Relaxed structures: P-3m1 Co2AlSi2(11-20) on P63/mmc Zn(0001)

2 cells of Co2AlSi2(11-20) on 10 of Zn(0001), with [0001] along [1-100]; the film is strained by −0.6% and −2.3% in the plane and +1.0% along its normal. The learned potential PET-MAD placed the film on the substrate, for up to three pairs of terminations. DFT then relaxed up to 6 Å on each side of the interface, with the rest of the substrate held and the rest of the film rigid, and the same atoms of each slab alone.

The interface (12 Al, 24 Co, 24 Si and 50 Zn atoms), relaxed in r2SCAN+rVV10:
110
Lattice="0 4.5514 0 -13.1388 0 0 0 0 34.56" pbc="T T F"
Zn -11.833 0.759 6.614
Zn -9.205 0.759 6.614
Zn -6.577 0.759 6.614
Zn -3.949 0.759 6.614
Zn -1.322 0.759 6.614
Zn -10.519 3.034 6.614
Zn -7.891 3.034 6.614
Zn -5.263 3.034 6.614
Zn -2.636 3.034 6.614
Zn -0.008 3.034 6.614
Zn -10.516 1.516 8.992
Zn -7.888 1.516 8.992
Zn -5.261 1.516 8.992
Zn -2.633 1.516 8.992
Zn -0.005 1.516 8.992
Zn -11.83 3.792 8.992
Zn -9.202 3.792 8.992
Zn -6.574 3.792 8.992
Zn -3.947 3.792 8.992
Zn -1.319 3.792 8.992
Zn -11.825 0.759 11.288
Zn -9.197 0.759 11.288
Zn -6.569 0.759 11.288
Zn -3.942 0.759 11.288
Zn -1.314 0.759 11.288
Zn -10.511 3.034 11.288
Zn -7.883 3.034 11.288
Zn -5.255 3.034 11.288
Zn -2.628 3.034 11.288
Zn 0 3.034 11.288
Zn -10.518 1.518 13.549
Zn -7.928 1.5 13.549
Zn -2.594 1.524 13.498
Zn -11.835 3.807 13.532
Zn -9.199 3.821 13.544
Zn -6.565 3.803 13.466
Zn -3.962 3.828 13.52
Zn -1.312 3.816 13.517
Zn -5.271 1.534 13.592
Zn -0.004 1.49 13.582
Zn -7.794 3.033 15.628
Zn -2.689 3.048 15.623
Zn -0.053 2.915 15.713
Zn -10.469 3.172 15.726
Zn -6.649 0.708 15.787
Zn -3.841 0.818 15.795
Zn -5.236 3.057 15.787
Zn -11.821 0.779 15.86
Zn -1.241 0.612 16.15
Zn -9.227 0.928 16.188
Co -4.114 2.309 17.91
Co -6.364 3.791 17.887
Co -10.748 2.228 17.96
Al -8.567 3.043 17.988
Al -1.902 3.055 17.982
Co -12.844 3.841 17.959
Si -10.718 0.036 18.238
Si -4.193 0.074 18.195
Si -12.896 1.492 18.217
Si -6.277 1.473 18.194
Co -7.435 2.312 19.95
Al -5.236 3.049 19.949
Co -3.033 3.783 19.948
Si -7.421 0.071 19.993
Si -0.84 0.086 20.025
Si -9.626 1.448 20.03
Si -3.047 1.471 19.992
Co -0.871 2.33 19.981
Al -11.803 3.035 19.99
Co -9.598 3.754 19.988
Co -10.706 2.308 21.938
Co -4.142 2.315 21.916
Co -12.9 3.781 21.936
Co -6.327 3.78 21.915
Si -10.703 0.079 21.975
Si -4.13 0.086 21.959
Si -12.906 1.459 21.976
Si -6.336 1.457 21.96
Al -8.511 3.037 21.958
Al -1.956 3.053 21.955
Si -7.4 0.081 23.919
Si -0.831 0.081 23.919
Si -9.638 1.46 23.921
Si -3.069 1.46 23.921
Co -7.43 2.308 23.897
Co -0.86 2.308 23.897
Al -11.804 3.049 23.9
Al -5.234 3.049 23.9
Co -9.606 3.784 23.895
Co -3.037 3.784 23.895
Co -10.733 2.306 25.841
Co -4.163 2.306 25.841
Al -8.52 3.05 25.84
Al -1.95 3.05 25.84
Co -12.875 3.789 25.842
Co -6.305 3.789 25.842
Si -10.699 0.07 25.909
Si -4.13 0.07 25.909
Si -12.91 1.475 25.909
Si -6.341 1.475 25.909
Si -7.454 0.108 27.763
Si -0.885 0.108 27.763
Si -9.582 1.441 27.761
Si -3.012 1.441 27.761
Co -7.442 2.355 27.767
Co -0.872 2.355 27.767
Co -9.593 3.744 27.768
Co -3.024 3.744 27.768
Al -11.804 3.047 27.982
Al -5.235 3.047 27.982

The strained slab of P-3m1 Co2AlSi2(11-20) alone (12 Al, 24 Co and 24 Si atoms), relaxed in r2SCAN+rVV10:
60
Lattice="0 4.5514 0 -13.1388 0 0 0 0 24" pbc="T T F"
Al -8.525 3.062 6.955
Al -1.955 3.062 6.955
Co -10.74 2.37 7.148
Co -4.17 2.37 7.148
Co -12.879 3.754 7.148
Co -6.309 3.754 7.148
Si -10.735 0.124 7.157
Si -4.165 0.124 7.157
Si -12.884 1.449 7.157
Si -6.314 1.449 7.157
Si -7.419 0.088 9.025
Si -0.85 0.088 9.025
Si -9.631 1.484 9.025
Si -3.061 1.484 9.025
Co -7.457 2.321 9.078
Co -0.888 2.321 9.078
Al -11.809 3.062 9.081
Al -5.24 3.062 9.081
Co -9.592 3.803 9.078
Co -3.023 3.803 9.078
Si -10.691 0.106 11.019
Si -4.122 0.106 11.019
Si -12.927 1.467 11.019
Si -6.358 1.467 11.019
Co -10.721 2.328 11.02
Co -4.152 2.328 11.02
Al -8.524 3.061 11.026
Al -1.955 3.061 11.026
Co -12.897 3.796 11.019
Co -6.328 3.796 11.019
Si -7.406 0.096 12.994
Si -0.836 0.096 12.994
Si -9.644 1.475 12.996
Si -3.075 1.475 12.996
Co -7.436 2.323 12.972
Co -0.866 2.323 12.972
Al -11.81 3.064 12.976
Al -5.24 3.064 12.976
Co -9.612 3.8 12.971
Co -3.043 3.8 12.971
Co -10.739 2.321 14.917
Co -4.169 2.321 14.917
Al -8.525 3.065 14.915
Al -1.956 3.065 14.915
Co -12.881 3.804 14.917
Co -6.311 3.804 14.917
Si -10.705 0.085 14.984
Si -4.136 0.085 14.984
Si -12.916 1.49 14.984
Si -6.347 1.49 14.984
Si -7.46 0.123 16.838
Si -0.891 0.123 16.838
Si -9.588 1.456 16.837
Si -3.018 1.456 16.837
Co -7.447 2.37 16.842
Co -0.878 2.37 16.842
Co -9.599 3.759 16.843
Co -3.03 3.759 16.843
Al -11.81 3.062 17.057
Al -5.241 3.062 17.057
